Relaxed structures: amorphous SiO2/HfO2 with an oxide layer of 50% Ca and 50% Gd

Each slab has the added oxide between SiO2 below and HfO2 above. Learned potentials melted, quenched and relaxed it. DFT then relaxed only its middle, for up to 12 steps.

A slab (Ca4Gd4Hf24O106Si24), relaxed in r2SCAN:
162
Lattice="10.5 0 0 0 10.5 0 0 0 29" pbc="T T F"
O 0.985 2.749 5.328
O 1.237 5.369 5.455
O 4.037 5.784 5.526
O 2.121 0.061 5.702
O 10.129 0.573 5.703
O 2.299 7.861 5.68
O 9.185 4.072 5.911
Si 1.067 1.28 6.037
Si 0.334 4.105 6.025
O 6.572 4.59 6.014
Si 2.515 6.272 6.003
O 8.583 8.67 6.007
O 7.373 2.01 6.09
O 6.233 7.219 6.074
Si 5.492 5.781 6.34
Si 7.741 3.559 6.542
O 6.373 9.893 6.547
Si 1.964 9.177 6.577
Si 9.562 9.841 6.615
Si 7.108 8.425 6.706
Si 7.122 0.737 7.105
O 0.416 9.106 7.127
O 8.574 0.166 7.632
O 1.441 1.63 7.606
O 0.587 4.054 7.626
O 2.531 6.176 7.62
O 5.068 5.57 7.9
O 2.905 9.26 7.903
O 7.752 3.458 8.197
O 3.155 3.699 8.171
Si 1.657 3.068 8.342
O 7.347 8.009 8.266
O 6.284 1.317 8.362
Si 3.575 5.255 8.455
Si 7.155 2.388 9.331
Si 2.735 9.325 9.493
Si 7.444 7.489 9.824
O 1.397 2.858 9.881
O 1.906 8.022 9.935
O 1.936 0.136 10.037
O 3.176 5.615 9.969
O 6.92 6.034 10.141
O 4.221 9.207 10.068
O 9.058 7.583 10.182
O 8.445 1.938 10.329
O 5.988 2.894 10.416
Si 2.21 6.665 10.74
Si 1.849 1.583 10.758
O 6.671 8.57 10.871
O 0.717 6.135 11.129
O 5.718 0.47 11.188
O 3.398 1.878 11.2
Si 5.297 9.388 11.248
Si 5.031 1.896 11.381
Si 9.908 7.098 11.467
O 0.523 1.618 11.72
Si 9.36 1.701 11.711
Ca 7.179 4.891 11.933
O 3.143 7.033 12.032
O 0.126 8.448 12.098
O 9.084 0.239 12.396
O 4.031 4.58 12.399
O 8.929 6.414 12.567
O 8.931 2.981 12.671
O 4.75 9.021 12.711
O 5.212 2.392 12.917
Si 4.189 6.106 12.954
Si 10.037 9.573 13.113
O 5.782 6.284 13.159
Si 4.156 3.449 13.585
Ca 6.755 8.295 13.62
O 0.819 10.14 13.929
O 2.665 3.075 14.018
Gd 2.692 8.578 14.14
O 9.016 8.825 14.125
Si 9.277 3.43 14.273
O 3.406 6.337 14.339
O 10.411 4.585 14.388
O 7.905 4.281 14.708
Gd 9.381 6.62 14.835
O 4.884 4.102 14.866
O 3.438 0.18 15.024
O 9.706 2.074 15.036
O 6.544 10.05 14.989
Gd 1.668 1.448 15.136
Gd 1.898 5.053 15.349
O 0.952 7.218 15.264
Ca 8.618 0.042 15.643
O 7.256 6.991 15.629
Hf 6.324 5.14 15.689
O 4.163 8.292 15.771
Hf 5.021 10.144 16.065
O 1.474 3.271 16.572
O 6.283 3.874 17.205
O 1.385 0.736 17.28
O 8.933 8.958 17.296
O 5.987 0.977 17.427
O 2.441 6.015 17.385
O 5.651 6.234 17.44
O 9.095 6.322 17.465
O 9.013 1.128 17.63
O 9.08 3.633 17.646
Hf 3.925 7.435 17.608
Ca 0.545 7.704 17.655
Hf 0.224 2.413 17.836
Hf 7.481 7.62 17.784
O 5.485 8.886 17.811
Hf 7.448 2.478 18.05
O 2.662 8.819 18.111
Hf 1.977 10.425 19.047
O 0.604 3.891 19.145
O 3.942 3.946 19.093
Hf 5.658 4.934 19.101
Hf 9.258 5.111 19.083
Hf 9.148 10.168 19.085
Hf 2.273 5.008 19.165
Hf 5.788 10.385 19.155
O 7.449 9.075 19.326
O 0.343 9.225 19.279
O 3.907 0.628 19.476
O 7.344 3.821 19.519
O 7.438 6.392 19.465
O 3.98 6.512 19.534
O 7.376 1.141 19.615
O 0.37 1.264 19.582
O 0.429 6.331 19.559
O 2.156 5.241 21.212
O 5.665 5.246 21.208
O 9.163 5.245 21.214
O 2.158 10.489 21.21
O 5.667 10.492 21.208
O 9.168 10.492 21.203
O 2.161 2.513 21.41
O 5.664 2.517 21.4
O 9.162 2.519 21.402
O 2.171 7.766 21.407
O 5.67 7.769 21.398
O 9.173 7.767 21.407
Hf 0.41 1.399 21.693
Hf 3.914 1.401 21.695
Hf 7.415 1.401 21.689
Hf 0.42 6.649 21.7
Hf 3.92 6.652 21.694
Hf 7.42 6.652 21.694
Hf 2.162 3.984 22.795
Hf 5.665 3.986 22.789
Hf 9.162 3.985 22.795
Hf 2.171 9.235 22.795
Hf 5.673 9.234 22.79
Hf 9.173 9.237 22.791
O 0.414 0.024 23.165
O 3.917 0.026 23.163
O 7.424 0.026 23.159
O 0.408 2.833 23.222
O 3.916 2.837 23.22
O 7.412 2.835 23.218
O 0.414 5.274 23.172
O 3.912 5.276 23.161
O 7.411 5.278 23.167
O 0.425 8.082 23.227
O 3.926 8.085 23.222
O 7.419 8.085 23.22

A slab (Ca4Gd4Hf24O106Si24), relaxed in r2SCAN:
162
Lattice="10.5 0 0 0 10.5 0 0 0 29" pbc="T T F"
O 5.09 1.649 5.289
O 2.459 2.173 5.305
O 3.092 10.142 5.272
O 7.808 2.2 5.554
O 2.63 7.328 5.579
Si 3.602 1.123 5.774
O 6.095 4.151 5.816
O 10.441 2.784 5.869
O 9.418 0.23 6.032
Si 6.279 2.517 6.006
O 2.141 4.635 5.962
O 0.182 6.115 6.024
Si 3.26 8.761 6.122
Si 1.507 3.139 6.201
Si 9.194 1.832 6.331
O 4.846 8.746 6.346
Si 1.749 6.162 6.355
O 8.343 5.433 6.462
O 9.32 8.074 6.589
Si 6.777 5.261 6.806
O 6.265 6.781 6.761
O 7.219 9.412 6.884
Si 9.443 6.507 6.96
Si 8.832 9.543 6.985
Si 6.088 8.315 7.252
O 3.617 1.126 7.405
O 6.202 2.205 7.605
O 2.619 8.9 7.6
O 1.699 2.822 7.796
O 8.988 1.961 7.955
O 1.749 6.509 7.962
O 6.53 4.688 8.306
Si 3.077 2.262 8.432
O 4.138 3.494 8.533
O 9.324 9.931 8.484
O 9.465 6.393 8.592
Si 5.746 3.326 8.683
Si 2.61 7.685 8.674
O 5.972 8.357 8.884
O 3.969 6.852 8.988
Si 9.335 0.923 9.175
O 0.143 1.329 9.938
O 2.913 1.523 9.864
O 1.73 8.101 9.921
Si 4.818 8.054 9.931
O 8.758 3.952 10.021
Si 9.032 5.657 10.047
O 4.058 9.536 9.955
O 8.019 1.335 10.095
O 6.136 3.116 10.271
Ca 0.697 3.284 10.494
Si 7.732 2.813 10.65
O 7.743 6.29 10.719
Si 3.47 0.268 10.858
O 10.268 5.659 11.129
O 10.26 9.31 11.16
Si 1.275 8.765 11.277
O 5.16 7.647 11.414
O 2.264 10.008 11.697
O 4.437 1.014 11.875
O 7.766 2.799 12.296
O 2.258 3.246 12.307
O 8.569 0.369 12.469
Gd 6.903 7.059 12.504
O 1.287 7.657 12.462
Gd 4.441 3.07 12.578
Si 9.569 9.608 12.595
O 10.307 2.536 12.742
O 8.751 8.244 13
Si 8.859 1.831 13.106
Hf 10.29 6.378 13.132
O 4.422 5.207 13.373
Si 1.115 3.265 13.462
O 0.684 4.775 13.822
O 0.099 9.928 13.788
O 8.456 5.777 13.918
Ca 2.134 8.913 14.231
O 8.738 1.635 14.691
O 4.239 2.476 14.729
Si 4.514 6.089 14.694
O 6.024 6.769 14.671
O 1.568 2.463 14.787
O 0.193 7.329 14.903
O 3.51 7.274 15.223
O 2.863 0.144 15.321
Si 2.887 1.699 15.37
O 6.759 3.808 15.365
Ca 9.432 9.29 15.525
Hf 7.473 5.714 15.629
O 4.492 5.221 16.125
Gd 8.358 2.621 16.499
Hf 5.116 3.254 16.49
O 8.323 7.37 16.523
Hf 10.332 6.616 16.707
O 9.126 4.814 16.773
O 3.185 2.293 16.893
O 6.32 1.758 17.014
O 1.69 6.009 17.183
Hf 3.547 6.881 17.308
O 0.185 8.486 17.37
O 6.72 4.765 17.723
O 0.899 1.28 18.023
O 5.396 7.811 18.138
O 2.971 8.501 18.336
O 8.345 1.31 18.39
Hf 2.774 1.491 18.734
O 4.816 2.999 18.702
O 4.515 0.375 18.81
O 3.826 5.552 18.776
O 9.811 6.364 18.828
Ca 8.079 8.285 18.823
Hf 8.498 4.881 18.918
Hf 6.35 1.45 19.015
Gd 1.301 4.915 19.127
O 9.846 3.459 19.17
Hf 1 8.615 19.203
Hf 10.059 1.279 19.412
Hf 5.52 4.808 19.362
Hf 4.718 9.001 19.447
O 9.818 9.802 19.53
O 6.695 10.004 19.739
O 2.151 2.997 19.817
O 7.105 3.29 19.835
O 7.152 6.277 19.808
O 2.036 10.282 19.839
O 1.76 6.858 19.909
O 0.53 1.404 21.41
O 5.779 1.399 21.422
O 0.525 4.9 21.41
O 5.775 4.894 21.424
O 0.527 8.402 21.412
O 5.777 8.39 21.423
O 3.059 1.399 21.606
O 8.308 1.397 21.615
O 3.055 4.903 21.608
O 8.302 4.894 21.623
O 3.057 8.402 21.608
O 8.305 8.396 21.619
Hf 7.191 3.144 21.91
Hf 1.942 3.15 21.889
Hf 7.191 6.645 21.91
Hf 1.941 6.651 21.892
Hf 7.194 10.146 21.906
Hf 1.942 10.151 21.892
Hf 4.525 1.397 23.003
Hf 9.783 1.398 23.001
Hf 4.524 4.899 23.004
Hf 9.782 4.896 23.002
Hf 4.524 8.398 23.004
Hf 9.781 8.398 23.002
O 5.821 3.145 23.383
O 8.635 3.144 23.435
O 0.578 3.151 23.367
O 3.378 3.15 23.419
O 0.577 6.649 23.368
O 5.821 6.643 23.383
O 8.636 6.649 23.432
O 3.378 6.652 23.423
O 3.377 10.149 23.426
O 5.82 10.147 23.373
O 8.635 10.149 23.432
O 0.576 10.153 23.367

A slab (Ca4Gd4Hf24O106Si24), relaxed in r2SCAN:
162
Lattice="10.5 0 0 0 10.5 0 0 0 29" pbc="T T F"
O 4.387 8.602 5.281
O 2.157 7.042 5.421
O 7.006 9.18 5.446
O 1.742 9.541 5.499
O 4.971 0.527 5.691
O 9.665 8.575 5.708
Si 2.89 8.423 5.856
Si 5.517 9.542 5.997
O 5.868 2.868 6.135
O 10.315 5.756 6.1
O 10.125 0.453 6.228
O 2.182 4.626 6.16
O 7.888 6.806 6.204
O 8.047 4.34 6.305
Si 8.16 8.385 6.279
Si 0.329 9.527 6.318
O 3.144 2.26 6.443
Si 1.388 6 6.398
Si 4.702 1.822 6.602
O 0.4 2.81 6.619
Si 8.85 5.644 6.769
Si 1.938 3.24 6.923
Si 7.188 3.207 7.027
Si 9.874 1.693 7.2
O 8.286 2.009 7.182
O 3.113 8.473 7.473
O 5.635 9.435 7.611
O 1.496 6.551 7.929
O 8.072 8.752 7.874
O 0.643 9.047 7.856
O 4.987 1.571 8.194
O 8.966 5.626 8.392
Si 1.843 8.073 8.397
O 1.97 3.516 8.508
O 6.578 3.609 8.496
O 10.328 1.296 8.685
Si 6.776 9.222 8.737
Si 5.446 2.679 9.296
O 7.199 0.029 9.589
O 6.306 8.067 9.735
O 4.155 3.483 9.922
Si 2.5 3.882 9.943
Si 9.333 5.975 9.975
O 1.968 7.869 9.979
Si 0.624 1.461 10.145
O 9.434 7.556 10.22
O 0.051 5.022 10.339
O 1.334 0.092 10.435
O 2.683 5.353 10.555
O 5.963 1.961 10.691
O 1.599 2.744 10.741
Si 6.615 0.494 11.025
O 4.09 7.755 11.027
O 9.882 1.687 11.225
Si 5.588 8.213 11.172
Gd 0.312 8.823 11.211
O 8.242 5.502 11.279
Si 2.784 6.843 11.334
O 5.633 9.817 11.577
O 7.75 0.621 12.151
Ca 10.137 4.006 12.161
O 6.379 7.252 12.173
Ca 4.576 4.132 12.306
O 1.605 7.478 12.337
Si 9.287 0.919 12.533
Si 7.327 5.993 12.562
O 3.491 6.051 12.755
O 6.532 4.726 13.143
O 10.043 10.096 13.063
O 9.431 2.082 13.662
O 0.71 5.111 13.77
O 8.171 6.62 13.831
Hf 2.08 6.396 14.112
O 4.035 3.291 14.199
O 3.647 0.585 14.57
O 7.132 1.493 14.82
Si 8.613 2.01 15.123
Si 3.563 2.093 15.16
Si 7.709 7.397 15.194
O 6.326 8.257 15.167
O 1.558 8.04 15.262
Ca 6.3 3.779 15.363
Gd 0.111 9.667 15.364
Gd 5.604 10.46 15.38
O 9.021 8.257 15.647
O 8.663 3.5 15.685
Ca 0.307 4.317 15.776
O 2.127 2.39 15.937
O 2.486 5.753 15.988
O 9.461 1.046 16.141
O 4.853 2.013 16.242
O 7.53 6.422 16.524
Hf 1.827 7.177 17.2
O 0.054 6.058 17.402
Gd 5.634 7.66 17.473
O 5.221 9.929 17.479
O 0.264 8.698 17.557
O 6.691 3.652 17.664
O 0.171 3.422 17.818
Hf 9.036 7.449 17.825
O 3.463 8.093 17.802
O 7.224 1.21 17.924
O 3.719 3.596 17.916
O 7.509 8.727 17.882
Hf 2.023 2.378 17.979
Hf 9.135 1.902 18.176
Hf 5.326 2.078 18.234
O 0.557 0.957 18.286
O 3.306 1.005 18.458
O 5.415 5.879 18.926
O 1.989 5.925 19
O 8.739 5.846 19.105
Hf 7.058 4.685 19.248
Hf 0.136 4.853 19.203
Hf 3.89 9.717 19.179
Hf 0.197 9.775 19.337
Hf 7.057 10.113 19.272
Hf 3.696 4.88 19.366
O 8.96 0.461 19.528
O 5.433 0.691 19.734
O 8.899 3.339 19.671
O 9.248 8.387 19.709
O 5.529 8.588 19.745
O 5.423 3.429 19.843
O 1.894 3.463 19.768
O 1.996 8.983 19.776
O 0.219 4.558 21.394
O 3.719 4.559 21.395
O 7.221 4.555 21.395
O 0.227 9.809 21.39
O 3.726 9.804 21.39
O 7.221 9.807 21.393
O 0.22 2.033 21.588
O 3.722 2.03 21.581
O 7.218 2.03 21.586
O 0.216 7.281 21.589
O 3.72 7.279 21.591
O 7.224 7.277 21.583
Hf 1.971 3.148 21.874
Hf 5.469 3.15 21.876
Hf 8.968 3.147 21.876
Hf 1.969 8.395 21.873
Hf 5.473 8.395 21.875
Hf 8.97 8.397 21.874
Hf 0.222 0.56 22.974
Hf 3.723 0.56 22.972
Hf 7.219 0.562 22.977
Hf 0.215 5.81 22.979
Hf 3.717 5.809 22.981
Hf 7.22 5.811 22.978
O 1.968 4.514 23.35
O 8.968 4.517 23.349
O 1.974 9.764 23.345
O 5.474 9.767 23.347
O 8.974 9.77 23.342
O 1.974 1.706 23.397
O 5.468 1.71 23.404
O 8.968 1.71 23.403
O 5.467 4.517 23.351
O 1.964 6.956 23.403
O 5.473 6.958 23.402
O 8.966 6.962 23.409

A slab (Ca4Gd4Hf24O106Si24), relaxed in r2SCAN:
162
Lattice="10.5 0 0 0 10.5 0 0 0 29" pbc="T T F"
O 1.002 2.716 5.325
O 2.278 7.878 5.346
O 2.104 0.169 5.387
O 9.487 4.816 5.442
O 1.642 5.239 5.453
O 3.65 2.209 5.59
O 10.461 9.365 5.649
Si 2.14 1.703 5.939
Si 0.465 4.179 5.867
Si 1.547 9.244 5.928
O 4.192 6.049 6.032
O 9.032 7.354 6.032
O 7.857 9.764 5.995
O 6.905 5.936 6.09
Si 2.596 6.413 6.051
O 5.622 3.816 6.189
Si 8.516 5.862 6.303
O 6.033 1.217 6.361
Si 4.952 2.414 6.537
Si 9.152 8.893 6.461
Si 5.515 5.344 6.704
Si 6.982 0.121 7.064
O 0.287 3.91 7.457
O 1.738 9.137 7.532
O 2.01 1.713 7.575
O 2.138 6.531 7.606
O 8.753 5.523 7.867
O 6.092 9.52 7.893
O 8.085 0.843 8.047
O 4.447 2.524 8.088
O 9.304 9.105 8.096
O 5.449 5.414 8.34
Si 2.284 7.912 8.429
O 3.814 0.083 8.455
Si 3.244 1.565 8.618
Si 9.769 4.477 8.557
O 3.886 8.082 8.677
Si 4.805 9.402 8.864
O 9.071 3.117 9.097
Si 8.619 1.617 9.392
Si 9.204 9.476 9.67
O 9.748 0.505 9.834
O 0.052 5.188 9.788
O 1.689 7.702 9.864
Si 5.507 5.19 9.962
O 2.877 1.999 10.129
O 7.693 9.297 10.25
O 4.61 3.912 10.428
O 5.127 9.48 10.43
O 7.012 5.203 10.459
O 7.607 1.713 10.665
O 4.683 6.42 10.744
O 9.966 8.496 10.722
Si 3.385 3.175 11.182
Si 0.903 7.96 11.199
O 2.094 4.229 11.309
Si 0.693 4.977 11.264
Si 6.462 9.297 11.286
O 0.73 6.51 11.944
Ca 8.111 6.021 12.05
O 9.981 4.279 12.11
O 6.38 7.901 12.124
Si 7.681 1.188 12.211
Si 5.058 6.872 12.237
O 1.654 9.036 12.153
O 6.465 0.037 12.322
O 9.022 0.442 12.6
O 3.777 2.614 12.631
O 3.802 7.591 12.963
O 5.731 5.666 13.086
O 7.152 2.188 13.352
Si 2.858 8.865 13.386
O 3.676 10.208 13.547
Si 9.883 3.989 13.752
Gd 0.03 10.104 13.844
O 9.348 8.364 13.937
Gd 5.025 1.356 13.969
O 10.081 2.402 14.088
O 8.435 4.719 14.097
O 0.678 4.696 14.416
O 1.821 8.604 14.583
Ca 0.409 6.872 14.739
Hf 6.375 5.09 14.862
Gd 8.239 1.911 15.432
O 6.507 0.116 15.563
Ca 1.369 2.913 15.555
O 6.684 6.862 15.56
O 6.488 3.224 15.655
Gd 8 8.598 15.698
O 4.548 4.875 15.828
O 9.765 0.05 16.032
O 4.215 1.65 16.218
O 9.722 3.248 16.524
O 9.646 7.3 16.503
Hf 5.038 3.42 17.126
Hf 5.275 0.085 17.2
Ca 5.081 6.985 17.261
O 3.979 9.025 17.369
O 6.631 8.924 17.67
O 1.272 1.809 17.758
O 6.206 4.981 17.816
O 1.252 8.791 17.838
Hf 0.052 0.021 17.937
O 6.273 1.781 17.893
O 0.787 5.237 18.041
Hf 10.286 3.344 18.337
Hf 10.34 7.23 18.299
O 3.462 3.587 18.599
O 9.273 1.411 18.666
O 9.346 9.116 18.736
O 3.434 6.887 18.907
O 3.852 0.349 19.038
Hf 2.837 8.904 19.011
O 8.621 6.72 19.127
O 8.642 3.776 19.282
Hf 2.543 1.788 19.4
Hf 7.244 5.248 19.443
Hf 2.312 5.322 19.404
Hf 7.511 8.623 19.418
Hf 7.476 1.891 19.472
O 1.314 0.088 19.762
O 1.215 3.451 19.944
O 6.265 7.045 19.915
O 6.749 10.494 19.909
O 6.27 3.465 20.003
O 1.098 6.942 19.952
O 2.377 1.756 21.547
O 7.624 1.752 21.535
O 7.627 5.259 21.537
O 2.377 8.749 21.546
O 7.625 8.751 21.541
O 2.38 5.254 21.553
O 5.097 1.745 21.735
O 10.353 1.755 21.736
O 5.103 5.248 21.744
O 10.354 5.251 21.741
O 5.101 8.745 21.741
O 10.352 8.753 21.735
Hf 0.968 0.002 22.026
Hf 0.971 3.503 22.035
Hf 6.214 3.497 22.019
Hf 0.971 7.002 22.032
Hf 6.22 6.998 22.029
Hf 6.215 10.497 22.024
Hf 3.633 1.744 23.131
Hf 8.88 1.752 23.12
Hf 3.636 5.245 23.137
Hf 8.881 5.251 23.123
Hf 3.633 8.743 23.132
Hf 8.883 8.752 23.123
O 2.341 0.001 23.498
O 7.589 0.008 23.493
O 10.03 0.002 23.549
O 2.341 3.497 23.51
O 7.589 3.504 23.486
O 2.341 7.004 23.509
O 7.59 7.003 23.503
O 10.03 7.004 23.55
O 4.785 3.491 23.554
O 10.029 3.5 23.556
O 4.785 6.993 23.559
O 4.784 10.494 23.557

A slab (Ca4Gd4Hf24O106Si24), relaxed in r2SCAN:
162
Lattice="10.5 0 0 0 10.5 0 0 0 29" pbc="T T F"
O 3.56 4.599 5.251
O 1.228 3.155 5.454
O 6.222 5.467 5.505
O 5.62 2.829 5.577
O 1.014 5.761 5.604
O 0.452 0.403 5.849
Si 5.069 4.354 5.898
Si 2.032 4.522 5.903
O 8.871 6.285 5.919
O 6.392 0.08 5.962
O 6.923 8.059 6.027
O 0.21 8.219 6.109
Si 7.275 6.494 6.26
Si 0.953 1.858 6.415
Si 10.4 6.647 6.405
Si 6.131 1.59 6.529
Si 7.186 9.444 6.841
Si 10.399 9.663 6.781
O 2.431 1.623 7.024
O 8.786 9.761 6.952
O 7.603 1.926 7.089
O 10.278 2.245 7.469
O 4.848 4.446 7.505
O 2.263 4.556 7.515
O 5.017 1.381 7.683
O 8.531 4.134 7.844
O 7.056 6.276 7.852
Si 8.781 2.547 7.976
O 0.083 6.417 8.015
Si 3.51 1.493 8.217
O 0.661 9.747 8.227
O 6.623 9.384 8.376
Si 3.548 4.322 8.474
Si 7.683 5.137 8.783
O 3.064 0.186 9.026
O 2.498 7.938 9.034
O 3.448 2.837 9.121
Si 1.962 9.495 9.214
O 3.518 5.537 9.502
O 8.777 2.347 9.565
Si 10.131 6.6 9.583
O 6.569 4.42 9.728
O 8.789 5.738 9.825
Si 7.137 9.57 9.914
Si 2.484 6.66 10.043
O 8.531 10.42 10.048
O 0.99 6.003 10.294
O 9.94 7.988 10.389
Si 9.172 1.276 10.69
O 7.536 8.207 10.723
O 1.727 9.487 10.787
O 0.242 1.056 10.936
O 6.039 10.316 10.857
Si 6.05 3.971 11.225
O 5.236 2.648 11.379
O 2.98 6.842 11.579
O 5.101 5.264 11.719
Si 9.039 8.528 11.776
Si 0.986 10.412 11.889
O 8.562 1.821 12.1
O 2.574 4.271 12.247
O 7.317 4.212 12.25
Si 3.593 5.485 12.315
Ca 6.602 6.84 12.369
Si 6.317 9.977 12.445
O 10.326 9.414 12.476
O 7.974 9.715 12.597
Gd 3.544 2.239 12.793
Ca 0.582 5.839 12.813
O 8.906 7.222 12.793
O 1.994 0.526 12.947
Si 8.521 3.294 12.933
O 9.855 4.138 12.973
O 5.458 8.748 12.983
O 6.166 0.596 13.606
O 3.673 5.985 13.833
O 8.055 2.685 14.358
Hf 8.209 0.584 14.524
O 4.396 2.849 14.505
O 6.137 6.729 14.632
Si 4.595 6.513 15.036
Gd 8.527 7.275 15.092
O 7.652 9.256 15.213
Gd 5.418 9.597 15.272
O 0.248 7.198 15.403
O 10.032 0.511 15.537
O 3.862 7.913 15.46
Ca 6.172 3.348 15.562
Gd 1.826 8.696 15.788
O 3.366 10.476 16.047
O 7.061 1.08 16.095
O 4.408 5.463 16.271
O 7.868 5.497 16.316
Hf 10.463 0.933 17.359
Ca 10.435 6.235 17.618
O 8.598 7.722 17.633
Hf 3.702 0.826 17.722
O 1.842 1.868 17.726
O 5.256 2.25 17.723
O 8.915 2.323 17.69
O 2.148 7.217 17.705
O 5.51 10.2 17.685
O 5.455 7.525 17.804
O 1.096 9.698 17.782
Hf 7.198 6.237 17.962
Hf 7.183 0.953 18.069
Hf 3.922 6.144 18.062
O 9.003 10.39 18.258
O 0.394 4.332 18.716
O 5.691 5.098 18.7
O 3.309 4.457 18.97
O 8.495 5.233 19.027
Hf 1.923 8.532 19.244
O 3.488 9.871 19.158
Hf 1.806 3.127 19.312
Hf 9.103 3.438 19.314
Hf 8.688 8.736 19.342
Hf 5.37 8.871 19.293
Hf 5.163 3.355 19.367
O 7.023 10.018 19.619
O 7.088 2.403 19.683
O 0.064 7.76 19.728
O 3.61 2.049 19.823
O 3.665 7.385 19.809
O 7.087 7.489 19.83
O 0.112 2.039 19.87
O 1.863 8.611 21.449
O 5.356 8.615 21.449
O 1.847 3.362 21.456
O 5.349 3.365 21.453
O 8.841 3.368 21.457
O 8.849 8.616 21.455
O 1.852 0.836 21.645
O 5.356 0.839 21.644
O 8.854 0.838 21.647
O 1.855 6.084 21.648
O 5.355 6.086 21.651
O 8.855 6.09 21.659
Hf 0.102 1.952 21.938
Hf 3.603 1.953 21.933
Hf 7.103 1.957 21.936
Hf 0.107 7.199 21.938
Hf 3.607 7.202 21.935
Hf 7.104 7.205 21.941
Hf 1.853 4.616 23.041
Hf 5.352 4.616 23.041
Hf 8.851 4.617 23.045
Hf 1.857 9.864 23.034
Hf 5.356 9.867 23.033
Hf 8.854 9.869 23.039
O 0.097 3.32 23.411
O 3.602 3.322 23.408
O 7.096 3.324 23.414
O 0.112 8.57 23.405
O 3.611 8.573 23.407
O 7.101 8.575 23.413
O 0.105 0.511 23.464
O 3.604 0.515 23.459
O 7.106 0.518 23.461
O 0.107 5.762 23.471
O 3.601 5.765 23.466
O 7.102 5.767 23.471

A slab (Ca4Gd4Hf24O106Si24), relaxed in r2SCAN:
162
Lattice="10.5 0 0 0 10.5 0 0 0 29" pbc="T T F"
O 8.038 7.598 5.305
O 9.515 9.741 5.327
O 1.297 8.131 5.39
O 1.614 5.299 5.508
O 1.598 0.231 5.555
O 8.597 4.931 5.69
O 2.584 2.646 5.804
O 6.602 9.758 5.784
Si 8.099 9.102 5.934
Si 0.568 9.525 5.888
Si 1.216 6.733 6.231
O 4.185 0.449 6.265
O 0.085 3.268 6.302
Si 1.607 3.85 6.312
Si 8.619 6.443 6.269
Si 2.69 1.112 6.387
O 10.165 6.702 6.67
Si 9.147 3.828 6.766
O 7.977 2.748 6.932
Si 5.559 10.349 6.923
O 8.351 9.051 7.546
O 0.426 9.484 7.514
O 7.773 6.522 7.641
O 2.138 6.81 7.566
O 6.371 1.012 7.67
O 2.039 4.202 7.831
O 2.243 1.185 7.957
O 9.152 0.88 8.132
Si 7.746 1.691 8.127
O 5.19 9.317 8.155
O 9.245 4.48 8.274
Si 9.56 9.828 8.302
Si 2.451 5.575 8.579
Si 8.066 5.465 8.822
O 4.051 5.562 8.824
O 6.657 4.666 8.901
O 4.195 3.072 9.119
Si 3.106 1.892 9.255
O 7.48 1.893 9.746
Si 5.164 4.647 9.716
Si 4.841 9.728 9.668
O 9.716 9.334 9.802
O 3.893 0.54 9.863
O 1.608 5.631 9.933
O 8.714 6.251 10.097
O 1.894 2.333 10.329
O 6.312 9.993 10.358
O 4.19 8.554 10.569
O 5.374 6.073 10.747
Si 7.134 0.783 10.876
O 5.413 3.726 11.124
O 10.077 3.559 11.4
Si 9.559 9.588 11.374
Si 1.742 5.827 11.514
Si 4.527 7.199 11.484
O 8.473 0.268 11.637
Si 1.11 2.991 11.567
Si 9.251 6.665 11.557
O 0.338 6.514 11.909
O 3.014 6.689 11.95
O 0.514 10.019 11.921
O 6.093 1.338 12.016
O 8.935 8.204 11.973
O 1.875 4.324 12.212
Si 6.128 2.973 12.309
O 7.728 3.181 12.441
Si 9.06 4.049 12.617
O 8.513 5.623 12.566
O 1.099 1.972 12.848
O 5.213 7.797 12.812
Ca 4.673 10.007 12.879
Si 1.028 0.339 13.241
O 2.565 0.039 13.648
O 5.496 3.135 13.757
O 9.775 3.922 14.03
O 10.441 0.087 14.377
Ca 6.431 6.946 14.474
O 3.449 5.154 14.846
Gd 1.429 3.618 14.851
O 4.892 9.993 15.12
O 3.285 2.238 15.367
Hf 4.658 3.801 15.385
O 7.322 8.753 15.532
Hf 3.131 0.171 15.727
Hf 2.772 6.978 15.736
O 2.156 8.834 15.698
Gd 8.755 10.387 15.708
O 6.362 5.012 15.801
O 1.102 5.682 15.755
O 0.025 2.468 16.124
Ca 8.92 4.219 16.097
O 4.717 7.401 16.089
Hf 5.774 8.98 16.885
O 4.465 0.169 17.395
O 7.237 0.013 17.534
O 9.863 0.137 17.518
O 4.74 3.682 17.456
O 2.014 0.395 17.59
O 2.048 3.489 17.714
O 7.376 3.541 17.709
O 2.454 7.042 17.688
O 6.778 7.203 17.826
Ca 0.742 8.824 17.843
Hf 6.172 5.282 17.866
O 9.62 6.759 17.924
Gd 5.916 1.763 17.986
Hf 0.591 1.927 17.986
Gd 0.858 5.462 17.962
O 9.955 3.848 18.222
O 4.575 8.771 18.856
O 4.607 5.522 19.131
Hf 3.298 0.107 19.192
Hf 3.318 3.599 19.229
Hf 8.571 10.484 19.249
Hf 8.289 7.343 19.263
Hf 8.488 3.378 19.396
Hf 3.506 7.229 19.386
O 9.656 8.857 19.441
O 9.696 1.718 19.47
O 4.39 1.86 19.473
O 7.465 5.322 19.635
O 1.933 1.885 19.739
O 2.141 8.895 19.746
O 7.209 1.801 19.774
O 2.099 5.343 19.81
O 7.191 8.98 19.814
O 3.179 0.12 21.4
O 8.429 0.119 21.405
O 3.176 3.62 21.402
O 8.428 3.619 21.406
O 3.179 7.119 21.399
O 8.431 7.118 21.405
O 0.65 0.119 21.593
O 5.901 0.12 21.597
O 0.649 3.62 21.597
O 5.899 3.617 21.596
O 0.65 7.12 21.596
O 5.903 7.118 21.596
Hf 1.765 1.871 21.884
Hf 7.016 1.87 21.889
Hf 1.764 5.371 21.883
Hf 7.016 5.367 21.887
Hf 1.766 8.87 21.881
Hf 7.017 8.869 21.886
Hf 4.429 0.118 22.986
Hf 9.682 0.118 22.988
Hf 4.428 3.617 22.987
Hf 9.679 3.619 22.991
Hf 4.429 7.118 22.984
Hf 9.68 7.119 22.989
O 0.327 1.867 23.41
O 3.134 1.871 23.359
O 5.576 1.868 23.414
O 8.385 1.871 23.364
O 0.326 5.37 23.412
O 3.132 5.374 23.358
O 5.574 5.367 23.409
O 8.383 5.37 23.363
O 0.327 8.869 23.409
O 3.134 8.872 23.356
O 5.576 8.867 23.409
O 8.385 8.872 23.362
